Relaxed structures from a DFT study of the aqueous equilibrium [Ru(SO4)(H2O)5]⁺ ⇌ [Ru(SO4)(OH)(H2O)4] + H⁺; ligand, in any protonation state: sulfate

They can include metastable forms and fragments. Learned potentials proposed many of the starting structures.

A dissolved species (10 H, 9 O, 1 Ru and 1 S atoms, charge +1, doublet), relaxed in B3LYP-D4 in a continuum of water:
21
pbc="F F F"
Ru 0.262 -0.129 0.422
O -0.863 -1.042 -1.043
S -1.247 -0.336 -2.331
O -2.044 0.917 -1.864
O -0.043 0.116 -3.024
O -2.132 -1.158 -3.11
O 1.432 -1.86 0.528
O -1.011 -0.981 1.842
O 1.381 0.694 1.96
O 1.604 0.641 -0.973
O -0.867 1.456 0.241
H -1.62 1.284 -0.952
H 2.163 -1.942 -0.109
H 1.784 -2.108 1.4
H -1.211 -0.402 2.599
H -1.874 -1.249 1.479
H 0.945 0.73 2.83
H 1.731 1.587 1.79
H 1.803 1.584 -0.838
H 1.21 0.566 -1.88
H -1.404 1.631 1.032

A dissolved species (8 H, 8 O, 1 Ru and 1 S atoms, charge +1, doublet), relaxed in B3LYP-D4 in a continuum of water:
18
pbc="F F F"
Ru 0.046 0.05 0.136
O -1.572 -0.803 -0.637
S -1.691 0.08 -1.936
O -0.457 0.96 -1.678
O -2.914 0.847 -1.902
O -1.518 -0.749 -3.107
O -1.125 1.405 1.116
O 1.28 -1.255 -0.829
O 1.725 1.1 0.776
O 0.23 -1.034 1.942
H 1.396 -2.137 -0.432
H -0.182 -1.915 1.902
H -1.222 2.287 0.712
H 2.37 0.631 1.336
H 1.2 -1.372 -1.793
H 2.233 1.558 0.084
H -0.94 1.533 2.063
H 1.142 -1.187 2.246

A dissolved species (10 H, 9 O, 1 Ru and 1 S atoms, charge +1, doublet), relaxed in B3LYP-D4 in a continuum of water:
21
pbc="F F F"
Ru 0.317 0.111 0.402
O -0.484 -1.599 -0.487
S -1.555 -1.5 -1.546
O -0.885 -0.713 -2.726
O -2.673 -0.701 -1.051
O -1.896 -2.801 -2.053
O 0.256 -0.896 2.242
O 2.174 -0.739 0.057
O 1.187 1.753 1.365
O -1.553 0.861 0.837
O 0.34 0.978 -1.335
H -0.373 0.098 -2.318
H 0.556 -0.405 3.026
H 0.671 -1.775 2.281
H 2.888 -0.114 -0.164
H 2.177 -1.418 -0.642
H 1.974 2.106 0.913
H 0.589 2.512 1.483
H -1.641 1.83 0.815
H -2.212 0.483 0.201
H 0.142 1.928 -1.3

A dissolved species (10 H, 9 O, 1 Ru and 1 S atoms, charge +1, doublet), relaxed in B3LYP-D4 in a continuum of water:
21
pbc="F F F"
Ru 0.324 0.116 0.398
O -0.348 -1.6 -0.577
S -1.467 -1.539 -1.591
O -0.924 -0.613 -2.733
O -2.636 -0.893 -1.001
O -1.698 -2.832 -2.176
O 0.409 -0.997 2.173
O 2.234 -0.556 -0.052
O 1.064 1.768 1.446
O -1.589 0.683 0.925
O 0.22 1.083 -1.283
H -0.458 0.208 -2.287
H 0.93 -1.819 2.157
H 0.654 -0.519 2.984
H 2.881 0.131 -0.293
H 2.255 -1.216 -0.768
H 1.825 2.206 1.025
H 0.409 2.471 1.604
H -1.756 1.642 0.943
H -2.234 0.277 0.294
H -0.095 1.998 -1.185

A dissolved species (10 H, 9 O, 1 Ru and 1 S atoms, charge +1, doublet), relaxed in B3LYP-D4 in a continuum of water:
21
pbc="F F F"
Ru -0.219 0.064 -0.435
O -0.313 0.749 1.425
S 0.833 0.528 2.473
O 1.001 -0.937 2.585
O 0.383 1.148 3.703
O 2.046 1.156 1.914
O -2.3 -0.154 -0.385
O 1.836 0.354 -0.579
O 0.115 -1.82 0.293
O -0.246 -0.658 -2.376
O -0.505 1.976 -1.146
H -2.6 -1.08 -0.347
H -2.713 0.288 0.379
H 2.161 0.702 0.3
H 2.333 -0.465 -0.755
H -0.681 -2.377 0.364
H 0.495 -1.72 1.219
H -1.112 -0.907 -2.745
H 0.376 -1.375 -2.595
H 0.293 2.442 -1.454
H -1.184 2.085 -1.837

A dissolved species (10 H, 9 O, 1 Ru and 1 S atoms, charge +1, doublet), relaxed in B3LYP-D4 in a continuum of water:
21
pbc="F F F"
Ru -0.107 -0.462 0.108
O 0.592 1.154 1.023
S 0.444 2.598 0.429
O 1.113 2.562 -0.889
O 1.086 3.492 1.373
O -1.002 2.853 0.279
O -1.241 -0.916 1.763
O 0.991 0.034 -1.546
O -0.731 -2.212 -0.807
O -1.751 0.529 -0.699
O 1.463 -1.519 1.003
H -1.15 -1.817 2.121
H -2.194 -0.726 1.7
H 1.151 1.026 -1.514
H 1.862 -0.4 -1.595
H -0.17 -3 -0.695
H -0.968 -2.159 -1.75
H -1.775 0.517 -1.672
H -1.695 1.49 -0.428
H 2.138 -0.938 1.4
H 1.946 -2.107 0.396

A dissolved species (10 H, 9 O, 1 Ru and 1 S atoms, charge +1, doublet), relaxed in B3LYP-D4 in a continuum of water:
21
pbc="F F F"
Ru -0.076 0.395 0.172
O 1.331 -1.007 0.143
S 1.256 -2.264 -0.791
O -0.008 -2.95 -0.448
O 1.221 -1.76 -2.179
O 2.435 -3.056 -0.501
O -1.49 -1.038 0.547
O 0.34 0.59 2.213
O -1.511 1.883 0.292
O 1.359 1.813 -0.254
O -0.47 0.219 -1.86
H -1.122 -1.913 0.215
H -1.709 -1.153 1.489
H 1.244 0.896 2.408
H -0.256 1.186 2.699
H -1.628 2.337 1.146
H -2.4 1.667 -0.042
H 1.299 2.654 0.234
H 1.464 2.038 -1.196
H 0.112 -0.506 -2.231
H -1.389 -0.032 -2.059

A dissolved species (10 H, 9 O, 1 Ru and 1 S atoms, charge +1, doublet), relaxed in B3LYP-D4 in a continuum of water:
21
pbc="F F F"
Ru -0.042 0.423 -0.064
O -0.632 -1.041 1.141
S -0.093 -2.508 1.022
O -0.741 -3.265 2.075
O -0.441 -2.983 -0.332
O 1.374 -2.414 1.186
O 1.899 0.052 0.468
O 0.183 -0.834 -1.704
O -1.995 0.745 -0.626
O 0.596 2.034 -1.2
O -0.297 1.701 1.576
H 2.236 0.612 1.19
H 1.948 -0.902 0.78
H 1.088 -0.857 -2.059
H -0.036 -1.767 -1.415
H -2.303 1.669 -0.634
H -2.272 0.343 -1.469
H 0.054 2.843 -1.172
H 0.808 1.863 -2.135
H -0.159 2.645 1.382
H -1.177 1.64 1.991

A dissolved species (10 H, 9 O, 1 Ru and 1 S atoms, charge +1, doublet), relaxed in B3LYP-D4 in a continuum of water:
21
pbc="F F F"
Ru -0.026 0.265 -0.41
O -1.025 -1.158 0.545
S -0.782 -1.501 2.056
O 0.65 -1.857 2.164
O -1.078 -0.275 2.823
O -1.671 -2.602 2.372
O 1.005 1.688 -1.506
O -0.225 -0.867 -2.158
O 0.102 1.487 1.27
O -1.807 1.175 -0.902
O 1.734 -0.633 0.127
H 1.134 1.509 -2.455
H 1.859 1.99 -1.151
H 0.608 -1.251 -2.485
H -0.84 -1.617 -2.06
H 1.016 1.685 1.54
H -0.327 1.01 2.037
H -1.926 1.412 -1.839
H -2.056 1.956 -0.375
H 2.105 -1.234 -0.544
H 1.55 -1.181 0.95

A dissolved species (10 H, 9 O, 1 Ru and 1 S atoms, charge +1, doublet), relaxed in B3LYP-D4 in a continuum of water:
21
pbc="F F F"
Ru 0.009 0.217 -0.421
O -0.931 -1.226 0.562
S -0.678 -1.525 2.081
O 0.764 -1.831 2.196
O -1.015 -0.293 2.821
O -1.53 -2.647 2.422
O 1.034 1.619 -1.55
O -0.149 -0.961 -2.146
O 0.09 1.481 1.232
O -1.797 1.058 -0.929
O 1.8 -0.604 0.135
H 1.243 2.469 -1.123
H 0.69 1.82 -2.438
H 0.697 -1.326 -2.461
H -0.739 -1.727 -2.031
H 0.996 1.716 1.498
H -0.319 1.002 2.009
H -2.067 1.848 -0.426
H -1.936 1.255 -1.873
H 2.2 -1.2 -0.523
H 1.637 -1.144 0.968

A dissolved species (10 H, 9 O, 1 Ru and 1 S atoms, charge +1, doublet), relaxed in B3LYP-D4 in a continuum of water:
21
pbc="F F F"
Ru -0.255 0.111 -0.34
O 1.378 -0.946 0.069
S 1.858 -1.234 1.533
O 2.052 0.09 2.164
O 0.77 -1.978 2.199
O 3.084 -1.998 1.418
O 0.461 1.655 0.799
O -1.282 -0.597 1.321
O -1.915 1.238 -0.858
O -0.977 -1.475 -1.441
O 0.778 0.795 -2.023
H -1.873 1.75 -1.686
H 1.122 1.265 1.448
H -1.608 -2.061 -0.985
H -1.548 0.103 1.942
H 1.019 0.095 -2.655
H -1.362 -1.262 -2.309
H -2.273 1.83 -0.174
H 0.322 1.481 -2.542
H 0.921 2.349 0.294
H -0.671 -1.21 1.826

A dissolved species (10 H, 9 O, 1 Ru and 1 S atoms, charge +1, doublet), relaxed in B3LYP-D4 in a continuum of water:
21
pbc="F F F"
Ru 0.097 0.295 -0.312
O -0.503 -1.583 -0.424
S -0.949 -2.437 0.818
O -2.081 -1.714 1.432
O 0.215 -2.48 1.725
O -1.318 -3.74 0.3
O -1.096 0.694 -1.967
O -1.471 0.801 0.96
O 0.712 2.266 -0.291
O 1.652 -0.215 -1.598
O 1.298 -0.121 1.331
H -0.621 0.814 -2.809
H -1.679 1.468 -1.869
H -1.163 1.254 1.765
H -1.88 -0.06 1.27
H 1.055 2.63 0.544
H 1.302 2.568 -1.005
H 2.535 -0.194 -1.189
H 1.716 0.315 -2.412
H 1.051 -1.039 1.652
H 1.129 0.478 2.08

A dissolved species with 12 outer waters (34 H, 21 O, 1 Ru and 1 S atoms, charge +1, doublet), relaxed in B3LYP-D4 in a continuum of water:
57
pbc="F F F"
Ru -1.25 0.241 -0.19
O -1.752 1.868 0.905
S -1.975 3.29 0.3
O -0.689 3.67 -0.334
O -2.325 4.155 1.413
O -3.042 3.176 -0.709
O -2.918 -0.731 0.511
O 0.361 1.286 -0.968
O -0.654 -1.399 -1.202
O -2.346 0.888 -1.87
O -0.247 -0.45 1.502
H -2.7 -1.532 1.055
H -3.531 -0.996 -0.235
H 0.126 2.249 -0.909
H 1.266 1.213 -0.527
H -0.541 -2.294 -0.761
H -0.811 -1.512 -2.178
H -1.733 1.027 -2.654
H -2.748 1.768 -1.65
H 0.735 -0.657 1.423
H -0.68 -1.262 1.86
O -0.263 -3.708 0.002
H 0.711 -3.708 0.225
H -0.432 -4.515 -0.508
O -1.77 -2.647 1.962
H -2.027 -3.168 2.738
H -1.283 -3.246 1.344
O 2.699 1.405 0.181
H 2.44 2.212 0.699
H 3.417 1.674 -0.443
O 2.318 -3.496 0.68
H 2.413 -2.544 0.935
H 2.939 -3.629 -0.052
O -0.056 1.961 3.183
H -0.747 1.956 2.487
H 0.289 1.055 3.132
O 1.583 3.499 1.513
H 1.096 2.988 2.201
H 0.887 3.708 0.858
O 2.333 -0.899 1.499
H 2.624 -0.087 1.013
H 2.523 -0.726 2.452
O -0.985 -1.699 -3.837
H -0.42 -2.378 -4.24
H -1.887 -1.908 -4.129
O -0.5 1.044 -3.746
H 0.174 1.124 -3.046
H -0.535 0.083 -3.947
O -4.33 -1.08 -1.699
H -4.138 -1.901 -2.178
H -3.723 -0.411 -2.081
O 2.713 -0.336 4.165
H 2.235 -0.963 4.731
H 2.304 0.523 4.359
O 4.651 2.152 -1.595
H 5.552 2.063 -1.245
H 4.648 1.605 -2.398

A dissolved species with 12 outer waters (34 H, 21 O, 1 Ru and 1 S atoms, charge +1, doublet), relaxed in B3LYP-D4 in a continuum of water:
57
pbc="F F F"
Ru 0.591 -0.221 -0.619
O 0.269 -1.569 -2.083
S 0.342 -1.215 -3.594
O -0.707 -0.187 -3.823
O 1.678 -0.65 -3.866
O 0.085 -2.444 -4.325
O 1.96 -1.476 0.214
O -0.913 -1.174 0.474
O 0.904 1.114 0.866
O 2.13 0.758 -1.67
O -0.855 0.978 -1.533
H -0.93 0.653 -2.491
H 2.885 -1.093 0.25
H 1.667 -1.795 1.113
H -0.5 -1.605 1.28
H -1.597 -0.518 0.792
H 0.339 1.156 1.714
H 1.186 2.01 0.556
H 2.052 1.741 -1.578
H 2.113 0.48 -2.622
H -1.734 0.858 -1.13
O 1.726 3.205 -0.63
H 2.362 3.918 -0.47
H 0.874 3.63 -0.906
O 0.483 -4.962 2.277
H -0.313 -5.352 2.67
H 0.353 -5.038 1.296
O -2.027 -3.379 -0.835
H -2.762 -3.685 -0.283
H -1.704 -2.559 -0.398
O -0.541 1.197 2.992
H -1.405 0.915 2.621
H -0.258 0.487 3.611
O -0.811 3.765 -1.333
H -1.046 4.29 -2.136
H -0.826 2.825 -1.607
O 0.598 -2.266 2.328
H 0.582 -1.852 3.22
H 0.536 -3.251 2.433
O -1.485 5.224 -3.567
H -0.777 5.224 -4.232
H -1.638 6.163 -3.377
O -2.673 0.63 1.313
H -2.726 1.562 0.966
H -3.585 0.343 1.468
O -2.797 3.205 0.502
H -2.095 3.495 -0.13
H -2.696 3.781 1.275
O 0.199 -4.937 -0.43
H 0.077 -5.789 -0.874
H -0.626 -4.423 -0.62
O 0.414 -0.828 4.67
H -0.184 -1.162 5.357
H 1.236 -0.606 5.136
O 4.266 -0.243 -0.102
H 3.773 0.314 -0.739
H 4.53 0.36 0.61

A dissolved species (9 H, 9 O, 1 Ru and 1 S atoms, doublet), relaxed in B3LYP-D4 in a continuum of water:
20
pbc="F F F"
Ru 0.48 0.452 0.002
O -1.36 -2.439 0.513
S -2.178 -1.283 0.058
O -1.471 -0.017 0.567
O -3.522 -1.306 0.618
O -2.189 -1.224 -1.426
O 1.034 -1.417 0.711
O -0.235 2.268 -0.717
O 2.316 0.943 -0.372
O 0.249 -0.375 -1.913
O 0.702 1.392 1.878
H 2.674 0.429 -1.115
H -0.671 -0.772 -1.943
H 1.359 -1.403 1.627
H 1.606 1.337 2.232
H -0.082 2.426 -1.665
H 0.125 1.022 2.569
H 0.199 -1.983 0.707
H 0.867 -1.106 -2.084
H 0.096 3.054 -0.248

A dissolved species (7 H, 8 O, 1 Ru and 1 S atoms, doublet), relaxed in B3LYP-D4 in a continuum of water:
17
pbc="F F F"
Ru 0.069 -0.16 0.12
O -1.026 -0.701 -1.514
S -2.112 0.402 -1.396
O -1.566 1.119 -0.15
O -2.085 1.269 -2.558
O -3.408 -0.193 -1.132
O -0.925 -1.294 1.311
O 1.616 -1.62 0.063
O 1.246 1.087 -1.153
O 1.119 0.688 1.746
H -1.874 -1.082 1.303
H 2.172 1.216 -0.89
H 0.557 1.179 2.37
H 1.302 -2.5 0.334
H 1.629 0.06 2.287
H 0.894 1.969 -1.361
H 2.394 -1.441 0.619

A dissolved species (9 H, 9 O, 1 Ru and 1 S atoms, doublet), relaxed in B3LYP-D4 in a continuum of water:
20
pbc="F F F"
Ru -0.453 -0.246 -0.263
O 1.503 0.532 2.416
S 2.3 0.293 1.191
O 1.47 -0.624 0.261
O 2.511 1.561 0.454
O 3.548 -0.403 1.466
O -1.002 0.525 1.612
O 0.094 -0.958 -2.169
O -1.066 -1.979 0.314
O -2.346 0.274 -0.985
O 0.196 1.726 -0.848
H -0.149 0.586 2.129
H -1.574 -0.091 2.101
H -0.34 -1.793 -2.419
H 1.05 -1.137 -2.225
H -0.729 -2.687 -0.261
H -2.996 0.527 -0.305
H -2.785 -0.387 -1.549
H -0.345 2.427 -0.446
H 1.113 1.855 -0.474

A dissolved species (9 H, 9 O, 1 Ru and 1 S atoms, doublet), relaxed in B3LYP-D4 in a continuum of water:
20
pbc="F F F"
Ru 0.053 0.355 0.51
O -0.062 0.028 -2.901
S -1.218 -0.598 -2.219
O -1.413 0.131 -0.864
O -2.458 -0.438 -2.963
O -0.927 -2.013 -1.893
O 1.598 0.442 -0.913
O -1.464 0.339 1.982
O -0.045 2.276 0.518
O 0.11 -1.816 0.56
O 1.48 0.313 2.032
H 1.166 0.297 -1.803
H 2.259 -0.263 -0.81
H -2.286 -0.074 1.665
H -1.718 1.241 2.248
H 0.593 2.646 -0.116
H 1.019 -2.158 0.598
H -0.246 -2.109 -0.325
H 2.35 0.692 1.815
H 1.209 0.709 2.879

A dissolved species (9 H, 9 O, 1 Ru and 1 S atoms, doublet), relaxed in B3LYP-D4 in a continuum of water:
20
pbc="F F F"
Ru -0.047 0.044 -0.555
O 0.618 -1.228 0.875
S 1.108 -0.75 2.266
O 2.204 0.221 2.043
O 1.55 -1.935 2.986
O -0.046 -0.086 2.916
O -1.268 -1.54 -1.227
O -1.543 0.647 0.85
O -0.981 1.308 -1.938
O 1.168 1.641 0.086
O 1.372 -0.396 -1.784
H -1.166 0.459 1.754
H -1.092 -2.372 -0.752
H -1.325 0.879 -2.741
H 1.081 -1.053 -2.439
H 0.656 2.397 0.421
H -0.452 2.067 -2.239
H 1.7 1.302 0.86
H -1.162 -1.754 -2.171
H -2.374 0.149 0.788

A dissolved species (7 H, 8 O, 1 Ru and 1 S atoms, doublet), relaxed in B3LYP-D4 in a continuum of water:
17
pbc="F F F"
Ru -0.13 0.044 0.162
O -1.062 -0.332 -1.617
S -0.179 -1.532 -2.048
O 0.775 -1.55 -0.841
O 0.531 -1.227 -3.275
O -0.97 -2.746 -2.107
O -1.255 1.704 0.875
O 1.16 1.4 -0.867
O -1.289 -1.128 1.15
O 1.095 0.324 1.862
H -1.312 -2.022 0.769
H 1.493 -0.496 2.202
H -0.832 2.231 1.576
H 1.529 2.128 -0.339
H 1.903 1.02 -1.366
H -2.117 1.437 1.239
H 0.661 0.743 2.627

A dissolved species (9 H, 9 O, 1 Ru and 1 S atoms, doublet), relaxed in B3LYP-D4 in a continuum of water:
20
pbc="F F F"
Ru 0.075 0.023 -0.592
O 0.593 -1.221 0.925
S 0.895 -0.719 2.359
O 1.981 0.283 2.262
O 1.279 -1.885 3.141
O -0.347 -0.084 2.858
O -1.02 -1.592 -1.394
O -1.566 0.65 0.623
O -0.658 1.247 -2.129
O 1.186 1.643 0.162
O 1.612 -0.45 -1.655
H -1.303 0.465 1.568
H -1.966 -1.403 -1.528
H -0.801 2.177 -1.88
H 1.365 -1.079 -2.353
H 1.644 1.313 0.987
H -1.483 0.946 -2.547
H 1.893 1.908 -0.451
H -0.993 -2.379 -0.822
H -2.388 0.157 0.465

A dissolved species (9 H, 9 O, 1 Ru and 1 S atoms, doublet), relaxed in B3LYP-D4 in a continuum of water:
20
pbc="F F F"
Ru 0.426 0.116 0.49
O -0.167 -1.181 -1.031
S -1.487 -0.985 -1.793
O -1.611 -2.061 -2.767
O -2.587 -1.002 -0.797
O -1.411 0.352 -2.441
O 1.123 1.301 1.852
O 0.202 1.667 -0.868
O 2.419 -0.273 -0.08
O 0.559 -1.538 1.746
O -1.545 0.427 1.144
H 0.434 1.899 2.185
H -0.42 1.331 -1.587
H 1.032 1.913 -1.31
H 2.516 -0.492 -1.023
H 3.015 0.48 0.077
H -0.002 -1.501 2.541
H 1.458 -1.748 2.054
H -2.139 -0.063 0.503
H -1.814 1.36 1.106

A dissolved species with 12 outer waters (33 H, 21 O, 1 Ru and 1 S atoms, doublet), relaxed in B3LYP-D4 in a continuum of water:
56
pbc="F F F"
Ru -0.493 0.022 0.265
O -0.962 -0.3 -3.19
S -2.124 -0.7 -2.358
O -2.052 0.084 -1.042
O -3.398 -0.338 -2.982
O -2.057 -2.136 -2.027
O 0.961 -0.222 -1.258
O -1.959 0.235 1.777
O -0.308 1.964 0.265
O -0.739 -2.119 0.326
O 0.988 -0.264 1.672
H 0.478 -0.213 -2.12
H 1.347 -1.139 -1.166
H -2.705 -0.42 1.621
H -2.366 1.141 1.697
H 0.181 2.334 -0.504
H 0.136 -2.515 0.082
H -1.312 -2.335 -0.454
H 1.811 0.3 1.555
H 0.66 -0.054 2.586
O -2.644 2.773 1.236
H -1.754 2.69 0.8
H -2.513 3.388 1.973
O 2.974 1.477 1.584
H 3.713 1.309 2.216
H 2.367 2.128 2.013
O 0.313 -2.223 -4.714
H 1.034 -1.76 -5.168
H -0.148 -1.526 -4.191
O 3.156 1.537 -1.163
H 2.476 0.843 -1.296
H 3.207 1.601 -0.181
O -3.923 -1.476 1.303
H -3.537 -2.343 1.105
H -4.408 -1.219 0.479
O -5.334 -0.755 -0.958
H -4.729 -0.563 -1.707
H -5.804 0.078 -0.799
O 1.102 3.229 -1.821
H 1.946 2.754 -1.619
H 1.258 4.148 -1.557
O 5.081 0.916 3.258
H 5.519 1.706 3.612
H 4.817 0.412 4.044
O 1.169 -4.147 -2.981
H 0.893 -3.463 -3.644
H 1.929 -4.598 -3.38
O 1.658 -2.736 -0.767
H 2.501 -2.975 -0.353
H 1.554 -3.313 -1.575
O 0.823 2.912 2.554
H 0.377 2.619 1.717
H 0.506 2.264 3.211
O -0.253 0.553 3.905
H -1.075 0.389 3.392
H -0.337 0.047 4.728
